Relaxed crystal structures

CsAc2CuSe4 (Cmcm), relaxed in r2SCAN+rVV10:
{"group": "Cmcm", "cell": {"a": 4.419, "b": 15.415, "c": 15.099}, "sites": [["Cs", "4c", 0, 0.1029, 0.25], ["Ac", "8f", 0, 0.3649, 0.0598], ["Cu", "4c", 0, 0.8341, 0.25], ["Se", "4a", 0, 0, 0], ["Se", "4c", 0, 0.4199, 0.25], ["Se", "8f", 0, 0.2609, 0.6169]]}

KAc2CuSe4 (I-42d), relaxed in r2SCAN+rVV10:
{"group": "I-42d", "cell": {"a": 9.955, "c": 9.026}, "sites": [["K", "4a", 0, 0, 0], ["Cu", "4b", 0, 0, 0.5], ["Ac", "8d", 0.6794, 0.25, 0.125], ["Se", "16e", 0.9381, 0.1773, 0.32]]}

KCuTi2Se4 (R-3m), relaxed in r2SCAN+rVV10:
{"group": "R-3m", "cell": {"a": 3.746, "c": 40.561}, "sites": [["Cu", "3a", 0, 0, 0], ["K", "3b", 0, 0, 0.5], ["Ti", "6c", 0, 0, 0.073], ["Se", "6c", 0, 0, 0.3692], ["Se", "6c", 0, 0, 0.7759]]}

LiCuSc2Se4 (R-3m), relaxed in r2SCAN+rVV10:
{"group": "R-3m", "cell": {"a": 3.815, "c": 37.37}, "sites": [["Cu", "3a", 0, 0, 0], ["Li", "3b", 0, 0, 0.5], ["Sc", "6c", 0, 0, 0.0816], ["Se", "6c", 0, 0, 0.3724], ["Se", "6c", 0, 0, 0.7896]]}

LiCuSc2Se4 (C2/m), relaxed in r2SCAN+rVV10:
{"group": "C2/m", "cell": {"a": 14.168, "b": 3.791, "c": 6.569, "beta": 117.88}, "sites": [["Cu", "2a", 0, 0, 0], ["Li", "2d", 0, 0.5, 0.5], ["Sc", "4i", 0.2475, 0, 0.2461], ["Se", "4i", 0.1248, 0, 0.7907], ["Se", "4i", 0.378, 0, 0.7127]]}

CuPdTi2Se4 (C2/m), relaxed in r2SCAN+rVV10:
{"group": "C2/m", "cell": {"a": 13.784, "b": 3.664, "c": 6.338, "beta": 117.02}, "sites": [["Cu", "2a", 0, 0, 0], ["Pd", "2d", 0, 0.5, 0.5], ["Ti", "4i", 0.2512, 0, 0.2476], ["Se", "4i", 0.126, 0, 0.799], ["Se", "4i", 0.3727, 0, 0.7102]]}

Ba2AcCuSe4 (Cmc21), relaxed in r2SCAN+rVV10:
{"group": "Cmc2_1", "cell": {"a": 4.411, "b": 14.794, "c": 15.206}, "sites": [["Ba", "4a", 0, 0.11, 0.25], ["Ba", "4a", 0, 0.3774, 0.4222], ["Ac", "4a", 0, 0.3529, 0.0435], ["Cu", "4a", 0, 0.8415, 0.2301], ["Se", "4a", 0, 0.9718, -0.0356], ["Se", "4a", 0, 0.4387, 0.2242], ["Se", "4a", 0, 0.2769, 0.6142], ["Se", "4a", 0, 0.2633, 0.8574]]}

KAc2CuSe4 (Cmcm), relaxed in r2SCAN+rVV10:
{"group": "Cmcm", "cell": {"a": 4.383, "b": 14.904, "c": 15.013}, "sites": [["K", "4c", 0, 0.1065, 0.25], ["Ac", "8f", 0, 0.3645, 0.0625], ["Cu", "4c", 0, 0.8392, 0.25], ["Se", "4a", 0, 0, 0], ["Se", "4c", 0, 0.4325, 0.25], ["Se", "8f", 0, 0.2663, 0.6219]]}

RbAc2CuSe4 (Cmcm), relaxed in r2SCAN+rVV10:
{"group": "Cmcm", "cell": {"a": 4.399, "b": 15.127, "c": 15.04}, "sites": [["Rb", "4c", 0, 0.1049, 0.25], ["Ac", "8f", 0, 0.3647, 0.0612], ["Cu", "4c", 0, 0.837, 0.25], ["Se", "4a", 0, 0, 0], ["Se", "4c", 0, 0.427, 0.25], ["Se", "8f", 0, 0.2639, 0.6198]]}

CsAc2CuSe4 (I-42d), relaxed in r2SCAN+rVV10:
{"group": "I-42d", "cell": {"a": 10.103, "c": 9.24}, "sites": [["Cs", "4a", 0, 0, 0], ["Cu", "4b", 0, 0, 0.5], ["Ac", "8d", 0.6792, 0.25, 0.125], ["Se", "16e", 0.935, 0.1746, 0.3283]]}

CsAc2CuSe4 (P21/m), relaxed in r2SCAN+rVV10:
{"group": "P2_1/m", "cell": {"a": 7.886, "b": 4.485, "c": 15.116, "beta": 99.4}, "sites": [["Cs", "2e", 0.2565, 0.75, 0.502], ["Cu", "2e", 0.0837, 0.75, 0.9372], ["Ac", "2e", 0.8237, 0.75, 0.2268], ["Ac", "2e", 0.3253, 0.25, 0.2073], ["Se", "2e", 0.0923, 0.75, 0.0998], ["Se", "2e", 0.6397, 0.25, 0.11], ["Se", "2e", 0.5111, 0.75, 0.3266], ["Se", "2e", 0.0454, 0.25, 0.3342]]}
